Relaxed structures from a DFT study of HCl adsorbed on bare amorphous Al2O3

They can include metastable forms and reference structures, such as a clean host or a free molecule. Learned potentials proposed many of the starting structures, and made any amorphous part.

A slab (Al36ClH7O57), relaxed in r2SCAN+rVV10 with the first 52 atoms held:
101
Lattice="10.3634 0 0 -0.0736 10.699 0 0 0 27" pbc="T T F"
H 0.559 4.656 5
H 9.607 0.713 5.199
H 5.632 10.403 5.731
O 0.467 5.129 5.829
O 9.748 10.666 5.761
H 9.216 6.821 6.071
O 5.081 10.394 6.52
H 5.85 3.325 6.611
H 1.074 0.032 6.696
O 8.667 6.339 6.703
O 9.895 2.857 6.856
O 7.309 9.059 6.923
O 7.394 1.112 7.008
O 5.21 2.731 7.013
O 2.407 3.369 7.13
Al 9.449 4.684 7.081
Al 1.776 5.05 7.104
O 2.843 6.349 7.106
Al 8.641 10.293 7.097
O 1.708 0.529 7.281
Al 1.059 2.227 7.485
Al 5.694 1.061 7.626
O 7.882 4.029 7.639
O 9.609 8.793 7.656
Al 8.473 2.212 7.85
Al 5.698 9.097 7.78
Al 8.071 7.673 7.858
O 3.776 9.044 8.201
Al 3.864 3.176 8.336
O 0.419 4.942 8.326
O 9.387 0.712 8.424
Al 3.141 7.388 8.432
O 4.031 1.361 8.509
O 6.329 7.542 8.528
Al 2.936 10.63 8.5
O 5.972 10.427 8.972
Al 6.879 4.149 9.114
O 0.801 2.328 9.245
O 5.134 4.168 9.174
Al 10.305 8.272 9.16
O 1.593 7.613 9.329
O 9.011 7.104 9.36
O 7.605 2.534 9.503
O 2.728 4.054 9.619
Al 0.226 0.58 9.739
O 4.096 6.629 9.674
Al 0.954 4.024 9.782
O 1.936 10.629 9.955
O 7.274 5.504 10.122
Al 5.875 6.843 10.183
O 9.971 9.604 10.252
Al 4.009 4.947 10.604
Al 8.885 5.933 10.695
Al 5.921 10.144 10.662
Al 8.061 1.702 11.015
O 10.143 4.625 10.971
Al 1.933 7.293 11.095
O 6.323 8.41 11.13
O 9.806 1.371 11.166
O 7.304 0.236 11.395
O 2.495 5.702 11.616
O 5.233 5.96 11.617
O 4.481 10.629 11.574
O 4.606 3.517 11.7
Al 2.632 10.439 11.697
O 0.26 7.575 11.861
O 2.739 8.608 11.897
Al 10.063 9.28 11.967
O 2.409 1.589 12.15
O 7.603 2.773 12.402
Al 0.673 1.449 12.451
O 8.685 5.951 12.454
O 0.873 10.415 12.556
Al 5.966 3.305 12.833
Al 6.993 8.588 12.754
Al 3.546 2.684 12.857
Al 9.936 4.57 12.858
O 8.703 9.089 13.12
O 0.004 2.853 13.2
Al 4.997 0.132 13.349
Al 5.196 6.187 13.317
Al 2.458 5.45 13.402
O 5.046 1.894 13.555
O 0.747 5.576 13.668
O 6.588 7.189 13.717
Al 2.797 8.467 13.738
Al 0.012 7.174 13.756
O 6.388 9.938 13.772
Al 8.713 2.616 13.872
O 3.004 3.927 13.869
O 6.145 4.754 13.85
O 3.615 6.783 13.881
O 3.528 10.019 13.939
Al 7.734 5.749 13.988
O 8.709 4.284 14.298
O 1.23 8.184 14.363
O 8.664 1.082 14.514
Al 8.02 10.21 14.473
O 8.98 6.829 14.852
H 8.723 7.526 15.484
Cl 8.143 9.289 16.393

A slab (Al36ClH7O57), relaxed in r2SCAN+rVV10 with the first 52 atoms held:
101
Lattice="10.3634 0 0 -0.0736 10.699 0 0 0 27" pbc="T T F"
H 0.559 4.656 5
H 9.607 0.713 5.199
H 5.632 10.403 5.731
O 0.467 5.129 5.829
O 9.748 10.666 5.761
H 9.216 6.821 6.071
O 5.081 10.394 6.52
H 5.85 3.325 6.611
H 1.074 0.032 6.696
O 8.667 6.339 6.703
O 9.895 2.857 6.856
O 7.309 9.059 6.923
O 7.394 1.112 7.008
O 5.21 2.731 7.013
O 2.407 3.369 7.13
Al 9.449 4.684 7.081
Al 1.776 5.05 7.104
O 2.843 6.349 7.106
Al 8.641 10.293 7.097
O 1.708 0.529 7.281
Al 1.059 2.227 7.485
Al 5.694 1.061 7.626
O 7.882 4.029 7.639
O 9.609 8.793 7.656
Al 8.473 2.212 7.85
Al 5.698 9.097 7.78
Al 8.071 7.673 7.858
O 3.776 9.044 8.201
Al 3.864 3.176 8.336
O 0.419 4.942 8.326
O 9.387 0.712 8.424
Al 3.141 7.388 8.432
O 4.031 1.361 8.509
O 6.329 7.542 8.528
Al 2.936 10.63 8.5
O 5.972 10.427 8.972
Al 6.879 4.149 9.114
O 0.801 2.328 9.245
O 5.134 4.168 9.174
Al 10.305 8.272 9.16
O 1.593 7.613 9.329
O 9.011 7.104 9.36
O 7.605 2.534 9.503
O 2.728 4.054 9.619
Al 0.226 0.58 9.739
O 4.096 6.629 9.674
Al 0.954 4.024 9.782
O 1.936 10.629 9.955
O 7.274 5.504 10.122
Al 5.875 6.843 10.183
O 9.971 9.604 10.252
Al 4.009 4.947 10.604
Al 5.867 10.11 10.678
Al 8.952 6.039 10.771
Al 8.092 1.822 10.984
O 10.134 4.619 10.975
Al 1.864 7.171 11.041
O 9.765 1.361 11.171
O 6.253 8.399 11.167
O 7.259 0.35 11.428
O 0.134 7.3 11.451
O 2.484 5.61 11.636
O 5.225 5.934 11.639
O 4.393 10.581 11.573
Al 2.497 10.35 11.691
O 4.488 3.522 11.796
O 2.597 8.506 11.916
Al 10.132 8.95 11.937
O 2.256 1.461 12.299
O 7.531 2.734 12.443
O 8.509 5.835 12.485
O 0.785 10.257 12.531
Al 0.45 1.289 12.627
O 8.559 9.02 12.723
Al 3.471 2.535 12.812
Al 6.927 8.351 12.828
Al 5.902 3.281 12.901
Al 9.891 4.682 12.858
Al 7.883 10.611 13.041
O 0.045 2.942 13.144
Al 4.877 0.023 13.354
Al 2.367 5.49 13.394
Al 5.176 6.086 13.361
O 4.954 1.808 13.557
O 6.357 9.922 13.598
Al 8.782 2.648 13.815
O 0.712 5.55 13.785
Al 2.69 8.369 13.758
O 9.034 0.939 13.879
O 2.862 3.822 13.929
O 3.575 6.693 13.889
O 6.483 7.101 13.878
O 6.036 4.657 13.956
O 3.475 9.886 13.995
Al 7.805 5.795 14.185
O 8.67 4.224 14.397
O 1.129 8.084 14.355
H 2.394 3.607 14.749
Al 0.203 6.796 15.052
O 8.865 6.804 15.103
Cl 1.33 5.922 16.697

A slab (Al36ClH7O57), relaxed in r2SCAN+rVV10 with the first 52 atoms held:
101
Lattice="10.3634 0 0 -0.0736 10.699 0 0 0 27" pbc="T T F"
H 0.559 4.656 5
H 9.607 0.713 5.199
H 5.632 10.403 5.731
O 0.467 5.129 5.829
O 9.748 10.666 5.761
H 9.216 6.821 6.071
O 5.081 10.394 6.52
H 5.85 3.325 6.611
H 1.074 0.032 6.696
O 8.667 6.339 6.703
O 9.895 2.857 6.856
O 7.309 9.059 6.923
O 7.394 1.112 7.008
O 5.21 2.731 7.013
O 2.407 3.369 7.13
Al 9.449 4.684 7.081
Al 1.776 5.05 7.104
O 2.843 6.349 7.106
Al 8.641 10.293 7.097
O 1.708 0.529 7.281
Al 1.059 2.227 7.485
Al 5.694 1.061 7.626
O 7.882 4.029 7.639
O 9.609 8.793 7.656
Al 8.473 2.212 7.85
Al 5.698 9.097 7.78
Al 8.071 7.673 7.858
O 3.776 9.044 8.201
Al 3.864 3.176 8.336
O 0.419 4.942 8.326
O 9.387 0.712 8.424
Al 3.141 7.388 8.432
O 4.031 1.361 8.509
O 6.329 7.542 8.528
Al 2.936 10.63 8.5
O 5.972 10.427 8.972
Al 6.879 4.149 9.114
O 0.801 2.328 9.245
O 5.134 4.168 9.174
Al 10.305 8.272 9.16
O 1.593 7.613 9.329
O 9.011 7.104 9.36
O 7.605 2.534 9.503
O 2.728 4.054 9.619
Al 0.226 0.58 9.739
O 4.096 6.629 9.674
Al 0.954 4.024 9.782
O 1.936 10.629 9.955
O 7.274 5.504 10.122
Al 5.875 6.843 10.183
O 9.971 9.604 10.252
Al 4.009 4.947 10.604
Al 5.865 10.114 10.677
Al 8.94 6.023 10.764
Al 8.108 1.837 10.994
O 10.128 4.618 10.981
Al 1.883 7.185 11.057
O 9.781 1.353 11.176
O 6.259 8.402 11.167
O 7.282 0.341 11.402
O 0.155 7.329 11.514
O 2.472 5.623 11.624
O 5.216 5.937 11.641
O 4.396 10.552 11.588
O 4.547 3.462 11.724
Al 2.496 10.371 11.689
Al 10.112 8.991 11.892
O 2.599 8.517 11.959
O 2.271 1.439 12.322
O 7.55 2.701 12.485
O 8.533 5.86 12.489
O 0.787 10.237 12.544
Al 0.455 1.286 12.662
O 8.563 8.993 12.735
Al 3.446 2.602 12.85
Al 6.898 8.361 12.839
Al 5.891 3.24 12.889
Al 9.889 4.641 12.871
Al 7.911 10.616 13.001
O 0.02 2.935 13.169
Al 4.881 0.036 13.364
Al 2.392 5.367 13.394
Al 5.125 6.049 13.362
O 4.96 1.798 13.555
O 6.392 9.953 13.61
O 9.117 0.897 13.834
O 0.707 5.608 13.786
Al 2.742 8.351 13.786
Al 8.764 2.62 13.905
O 2.95 3.855 13.883
O 6.093 4.654 13.924
O 3.537 6.674 13.907
O 6.434 7.095 13.865
Al 7.729 5.749 14.13
O 3.571 9.823 14.084
O 8.709 4.26 14.385
Al 0.001 6.999 14.597
O 1.216 8.152 14.57
O 8.774 6.832 15.081
Cl 7.305 2.144 16.005
H 7.334 0.857 16.062

A slab (Al36ClH7O57), relaxed in r2SCAN+rVV10 with the first 52 atoms held:
101
Lattice="10.3634 0 0 -0.0736 10.699 0 0 0 27" pbc="T T F"
H 0.559 4.656 5
H 9.607 0.713 5.199
H 5.632 10.403 5.731
O 0.467 5.129 5.829
O 9.748 10.666 5.761
H 9.216 6.821 6.071
O 5.081 10.394 6.52
H 5.85 3.325 6.611
H 1.074 0.032 6.696
O 8.667 6.339 6.703
O 9.895 2.857 6.856
O 7.309 9.059 6.923
O 7.394 1.112 7.008
O 5.21 2.731 7.013
O 2.407 3.369 7.13
Al 9.449 4.684 7.081
Al 1.776 5.05 7.104
O 2.843 6.349 7.106
Al 8.641 10.293 7.097
O 1.708 0.529 7.281
Al 1.059 2.227 7.485
Al 5.694 1.061 7.626
O 7.882 4.029 7.639
O 9.609 8.793 7.656
Al 8.473 2.212 7.85
Al 5.698 9.097 7.78
Al 8.071 7.673 7.858
O 3.776 9.044 8.201
Al 3.864 3.176 8.336
O 0.419 4.942 8.326
O 9.387 0.712 8.424
Al 3.141 7.388 8.432
O 4.031 1.361 8.509
O 6.329 7.542 8.528
Al 2.936 10.63 8.5
O 5.972 10.427 8.972
Al 6.879 4.149 9.114
O 0.801 2.328 9.245
O 5.134 4.168 9.174
Al 10.305 8.272 9.16
O 1.593 7.613 9.329
O 9.011 7.104 9.36
O 7.605 2.534 9.503
O 2.728 4.054 9.619
Al 0.226 0.58 9.739
O 4.096 6.629 9.674
Al 0.954 4.024 9.782
O 1.936 10.629 9.955
O 7.274 5.504 10.122
Al 5.875 6.843 10.183
O 9.971 9.604 10.252
Al 4.009 4.947 10.604
Al 5.886 10.118 10.676
Al 8.964 6.045 10.773
Al 8.097 1.837 10.999
O 10.148 4.61 11.005
Al 1.826 7.17 11.045
O 6.288 8.397 11.139
O 9.777 1.384 11.174
O 7.247 0.376 11.48
O 0.093 7.325 11.467
O 4.398 10.544 11.541
O 2.454 5.628 11.628
O 4.585 3.477 11.682
O 5.205 5.966 11.66
Al 2.523 10.366 11.685
O 2.535 8.525 11.897
Al 10.117 9 11.96
O 2.345 1.513 12.202
O 7.588 2.812 12.418
Al 0.601 1.39 12.508
O 8.533 5.838 12.497
O 0.769 10.338 12.535
Al 3.502 2.638 12.817
Al 5.92 3.255 12.836
Al 6.898 8.339 12.804
O 8.538 9.051 12.793
Al 9.905 4.644 12.883
Al 7.781 10.628 13.138
O -0.005 2.879 13.206
Al 4.836 0.039 13.322
Al 2.381 5.391 13.402
Al 5.09 6.073 13.379
O 5.001 1.802 13.505
O 6.262 9.846 13.589
Al 2.632 8.389 13.719
O 3.019 3.896 13.846
O 0.702 5.553 13.842
Al 8.73 2.636 13.89
O 6.073 4.656 13.901
O 3.506 6.738 13.899
O 6.47 7.075 13.877
O 3.387 9.932 13.919
Al 7.668 5.661 14.05
O 8.628 0.978 14.202
O 1.035 8.157 14.301
O 8.693 4.258 14.424
Al 0.262 6.817 15.029
O 8.801 6.786 15.08
H 8.386 7.489 15.588
Cl 0.966 6.341 16.967
